Relaxed point defects in SbS4K3 (Cmc21)

Each is one defect in a periodic cell, named by the atoms that it adds and removes. Nearby atoms may have rearranged, and its site needn't be the most stable one. Unless it was free, the lattice is the bulk crystal's, which may come from another functional.

K in place of one S atom (K19S23Sb6, charge +2, atomic moments summing to 0.6 μB), relaxed in r2SCAN+rVV10:
48
Lattice="5.295 5.6124 -7.6408 -5.295 5.6124 7.6408 10.59 0 7.6408" pbc="T T T"
K 8.273 5.163 -3.797
S 5.327 4.829 -2.593
S 1.92 2.994 -1.31
S 3.356 8.621 -1.313
K 2.19 5.962 -0.147
Sb -0.001 2.838 0.035
K 4.915 3.24 0.049
K 12.925 5.966 0.04
Sb 5.099 8.348 0.217
K 8.019 5.522 0.339
S -0.018 0.744 1.099
S 5.051 6.27 1.323
S 0.024 4.548 1.655
S 10.607 4.566 1.667
S 8.733 8.222 2.342
S 1.825 8.383 2.324
S 7.109 2.681 2.49
S 3.204 2.571 2.739
K 2.521 5.619 3.377
K -0.307 2.168 3.744
K -2.347 5.323 3.83
Sb 0.027 8.398 3.841
Sb 10.598 8.365 3.812
K 10.618 2.245 3.874
Sb 5.251 2.785 3.892
K 12.892 5.194 3.864
K 5.503 7.901 3.944
K 8.191 5.3 3.952
S 5.13 4.842 5.063
S 0.171 6.581 5.374
S 10.529 6.649 5.413
S 5.168 1.106 5.559
K 2.655 3.075 5.967
S 8.686 3.052 6.309
S 3.51 8.644 6.271
S 7.316 8.674 6.368
K -2.446 5.867 7.638
K 10.381 8.997 7.642
K 8.323 6.01 7.723
Sb 5.384 8.473 7.688
K 5.786 3.417 7.778
K 2.338 6.236 7.773
S 5.322 6.386 8.775
S 0.017 4.587 9.292
S 8.661 8.191 10.215
S 7.307 2.517 10.255
K 2.371 5.309 11.536
S 5.307 4.824 12.556

K in place of one S atom (K19S23Sb6, charge -2, atomic moments summing to 0.7 μB), loosely relaxed in r2SCAN+rVV10:
48
Lattice="5.295 5.6124 -7.6408 -5.295 5.6124 7.6408 10.59 0 7.6408" pbc="T T T"
K 8.179 5.311 -3.801
S 5.267 5.2 -2.561
S 10.335 6.634 -1.871
S 1.925 2.802 -1.443
S 3.067 8.589 -1.039
K 2.529 5.732 -0.345
K 12.995 5.853 -0.101
Sb 0.035 2.803 -0.02
Sb 5.243 8.405 -0.013
K 5.257 3.359 0.052
K 7.979 5.754 0.198
K 0.109 8.914 0.181
S -0.029 0.807 1.213
S 5.089 6.285 1.339
S 0.087 4.628 1.447
S 10.599 4.648 1.586
S 5.291 10.084 1.762
S 7.42 2.711 2.363
S 8.755 8.328 2.357
S 3.36 2.572 2.556
S 1.799 8.405 2.662
K 2.538 5.541 3.265
K 13.02 5.311 3.697
K 10.524 2.327 3.772
K 8.005 5.456 3.8
K -0.375 2.549 3.916
Sb 5.424 2.703 3.876
K 5.015 7.885 3.894
Sb 10.576 8.438 3.857
K -2.319 5.473 4.16
Sb -0.05 8.407 4.201
S 5.167 4.848 5.067
S 10.509 6.613 5.342
K 2.6 3.111 5.634
S 0.448 5.247 5.557
S 7.109 8.623 6.238
S 8.689 3.025 6.28
S 3.276 8.644 6.371
K 5.719 3.394 7.729
K 8.295 6.101 7.732
Sb 5.232 8.495 7.659
K -2.19 5.871 7.774
K 2.3 6.006 7.827
S 5.317 6.408 8.752
S 8.694 8.244 10.202
S 7.288 2.731 10.27
K 2.17 5.295 11.502
S 5.149 4.859 12.669

Sb in place of one S atom (K18S23Sb7, charge -1), loosely relaxed in r2SCAN+rVV10:
48
Lattice="5.295 5.6124 -7.6408 -5.295 5.6124 7.6408 10.59 0 7.6408" pbc="T T T"
K 8.159 5.432 -3.74
S 5.247 4.878 -2.631
S 1.931 3.015 -1.311
S 3.209 8.683 -1.174
Sb 0.019 2.865 0.049
K 5.337 3.364 0.039
K 12.987 5.932 -0.039
K 2.35 5.951 -0.036
Sb 5.274 8.452 0.049
K 0.032 8.954 0.073
K 8.097 5.777 0.183
S 0.016 0.789 1.161
S 5.121 6.362 1.263
S 0.006 4.611 1.627
S 10.635 4.592 1.627
S 5.213 10.179 1.732
S 3.519 2.628 2.453
S 7.327 2.609 2.488
S 8.708 8.179 2.466
S 1.866 8.319 2.536
K 2.491 5.413 3.655
Sb 5.403 2.761 3.839
K 12.917 5.247 3.827
K 8.272 5.3 3.805
K -0.35 2.288 3.867
K 10.592 2.257 3.869
K -2.359 5.275 3.903
K 5.278 7.914 3.885
Sb -0.041 8.396 3.898
Sb 10.574 8.357 3.879
S 5.434 4.83 4.968
S 5.427 1 5.403
S 0.063 6.599 5.43
S 10.573 6.609 5.469
Sb 2.109 2.942 6.079
S 8.704 3.034 6.325
S 3.391 8.624 6.34
S 7.217 8.633 6.329
K 8.219 5.939 7.645
K 5.318 3.304 7.673
K -2.305 5.955 7.71
K 2.285 5.974 7.713
Sb 5.305 8.456 7.685
S 5.298 6.376 8.792
S 7.202 2.573 10.169
S 8.635 8.174 10.159
K 2.364 5.243 11.36
S 5.259 4.834 12.619

Sb in place of one K atom (K17S24Sb7, charge +4), loosely relaxed in r2SCAN+rVV10:
48
Lattice="5.295 5.6124 -7.6408 -5.295 5.6124 7.6408 10.59 0 7.6408" pbc="T T T"
K 7.95 5.303 -3.713
S 4.957 4.982 -2.491
S 2.092 2.603 -1.297
S 2.918 9.606 -1.014
K 2.412 5.759 -0.234
K 8.255 6.275 -0.003
Sb 5.005 8.838 0.007
Sb 0.127 2.643 0.091
K 12.874 5.793 0.097
K 5.949 3.745 0.169
K -0.116 8.797 0.18
S 0.853 0.542 1.128
S 4.939 6.831 1.142
S 0.141 4.427 1.568
S 10.457 4.575 1.612
S 3.609 2.59 1.991
S 8.728 8.27 2.508
S 7.463 2.434 2.579
S 1.647 8.117 2.89
Sb 5.45 2.579 3.711
K 12.681 5.218 3.708
K -2.416 5.288 3.667
K -0.347 2.214 3.835
K 10.587 2.16 3.797
K 2.263 5.236 3.83
K 8.236 5.306 3.806
Sb 10.632 8.35 3.894
K 5.339 7.973 3.974
Sb -0.299 8.507 4.09
S 5.188 4.679 4.69
S 5.178 0.901 5.301
S 10.61 6.598 5.487
S -0.158 6.807 5.951
S 1.533 3.233 6.216
S 3.394 8.619 6.314
S 8.844 2.668 6.393
S 7.256 8.605 6.394
K 5.436 3.349 7.622
K 8.272 5.839 7.575
K 2.498 5.921 7.742
Sb -2.01 6.408 7.719
Sb 5.297 8.436 7.689
S 5.39 6.331 8.75
S -0.344 5.114 9.177
S 7.256 2.528 10.164
S 8.488 8.174 10.304
K 2.501 5.234 11.689
S 5.419 4.766 12.732

Sb in place of one K atom (K17S24Sb7, charge +2), relaxed in r2SCAN+rVV10:
48
Lattice="5.295 5.6124 -7.6408 -5.295 5.6124 7.6408 10.59 0 7.6408" pbc="T T T"
K 7.993 5.337 -3.853
S 5.077 4.909 -2.563
S 2.059 2.811 -1.229
S 3.128 9.05 -1.154
K 2.405 5.925 -0.13
K 13.01 5.848 0.026
K 8.267 6.146 -0.027
Sb 5.145 8.663 0
Sb 0.08 2.755 0.119
K 5.807 3.617 0.126
K 0.027 8.886 0.132
S 5.172 6.635 1.149
S 0.372 0.678 1.214
S 0.09 4.541 1.624
S 10.553 4.604 1.604
S 3.59 2.505 2.108
S 8.714 8.181 2.46
S 7.432 2.442 2.552
S 1.75 8.086 2.805
Sb 5.431 2.598 3.728
K 10.61 2.176 3.837
K 2.298 5.156 3.805
K 12.78 5.194 3.75
K -2.415 5.252 3.797
K 8.245 5.266 3.8
K -0.393 2.248 3.895
K 5.269 7.957 3.92
Sb 10.6 8.327 3.862
Sb -0.202 8.421 4.033
S 5.244 4.697 4.747
S 5.222 0.909 5.325
S 10.587 6.582 5.454
S -0.179 6.714 5.809
S 1.699 3.12 6.212
S 7.232 8.617 6.344
S 3.385 8.676 6.32
S 8.815 2.877 6.363
K 5.415 3.335 7.615
K 2.462 5.926 7.638
K 8.278 5.908 7.625
Sb -2.059 6.344 7.706
Sb 5.301 8.469 7.674
S 5.345 6.363 8.739
S -0.159 4.904 9.166
S 7.226 2.527 10.14
S 8.57 8.128 10.247
K 2.41 5.174 11.513
S 5.318 4.763 12.653

Sb in place of one K atom (K17S24Sb7, charge +3, atomic moments summing to 0.7 μB), loosely relaxed in r2SCAN+rVV10:
48
Lattice="5.295 5.6124 -7.6408 -5.295 5.6124 7.6408 10.59 0 7.6408" pbc="T T T"
K 7.972 5.353 -3.774
S 5.011 4.957 -2.523
S 2.061 2.734 -1.279
S 3.007 9.337 -1.056
K 2.41 5.859 -0.195
K 8.23 6.21 -0.003
Sb 5.08 8.75 0.016
Sb 0.1 2.717 0.092
K 5.83 3.653 0.147
K 12.965 5.817 0.09
K -0.066 8.826 0.162
S 5.061 6.724 1.145
S 0.594 0.615 1.157
S 0.118 4.496 1.593
S 10.497 4.603 1.609
S 3.569 2.549 2.12
S 8.715 8.251 2.502
S 7.416 2.467 2.575
S 1.705 8.143 2.825
K 12.728 5.197 3.742
K -2.403 5.284 3.74
K 10.593 2.187 3.827
Sb 5.417 2.617 3.752
K 2.288 5.237 3.821
K 8.226 5.292 3.815
K -0.361 2.247 3.864
K 5.311 7.983 3.947
Sb 10.618 8.34 3.887
Sb -0.243 8.478 4.054
S 5.215 4.718 4.763
S 5.194 0.932 5.351
S 10.587 6.588 5.473
S -0.172 6.752 5.83
S 1.61 3.187 6.215
S 3.379 8.646 6.319
S 8.809 2.782 6.384
S 7.238 8.617 6.38
K 5.424 3.343 7.633
K 8.262 5.872 7.616
K 2.471 5.93 7.703
Sb -2.051 6.36 7.711
Sb 5.287 8.461 7.688
S 5.357 6.36 8.762
S -0.244 4.999 9.186
S 7.242 2.528 10.164
S 8.536 8.159 10.264
K 2.452 5.247 11.625
S 5.388 4.762 12.712

Sb in place of one K atom (K17S24Sb7, charge +1, atomic moments summing to 0.6 μB), loosely relaxed in r2SCAN+rVV10:
48
Lattice="5.295 5.6124 -7.6408 -5.295 5.6124 7.6408 10.59 0 7.6408" pbc="T T T"
S 5.211 6.29 -6.277
K 7.98 5.344 -3.902
S 5.135 4.918 -2.666
S 2.007 2.626 -1.095
S 3.221 8.911 -1.143
K 12.973 5.841 -0.086
K 2.424 5.862 -0.123
K 8.274 6.096 -0.048
Sb 5.224 8.583 0.041
K 5.715 3.599 0.056
K 0.15 8.977 0.091
Sb -0.021 2.695 0.189
S 5.268 6.535 1.156
S 0.073 4.542 1.641
S 10.558 4.603 1.574
S 3.563 2.493 2.132
S 8.747 8.196 2.429
S 7.396 2.496 2.541
S 1.915 8.138 2.589
K 12.928 5.288 3.601
Sb 5.397 2.615 3.728
K 8.212 5.326 3.809
Sb 10.626 8.369 3.838
K 10.652 2.255 3.852
K 2.228 5.229 3.851
K -2.389 5.37 3.888
K 5.122 7.937 3.891
Sb -0.081 8.384 3.906
K -0.34 2.314 3.973
S 5.198 4.709 4.756
S 5.219 0.905 5.312
S 10.645 6.6 5.402
S -0.294 6.612 6.113
S 8.778 2.961 6.343
S 1.797 3.124 6.279
S 7.157 8.584 6.256
S 3.325 8.654 6.338
K 5.437 3.355 7.6
K 2.413 5.93 7.714
K 8.331 5.988 7.663
Sb 5.273 8.455 7.652
Sb -1.982 6.198 7.812
S 5.332 6.372 8.753
S -0.086 4.74 9.298
S 7.257 2.644 10.135
S 8.64 8.2 10.08
K 2.399 5.183 11.474
S 5.293 4.811 12.625
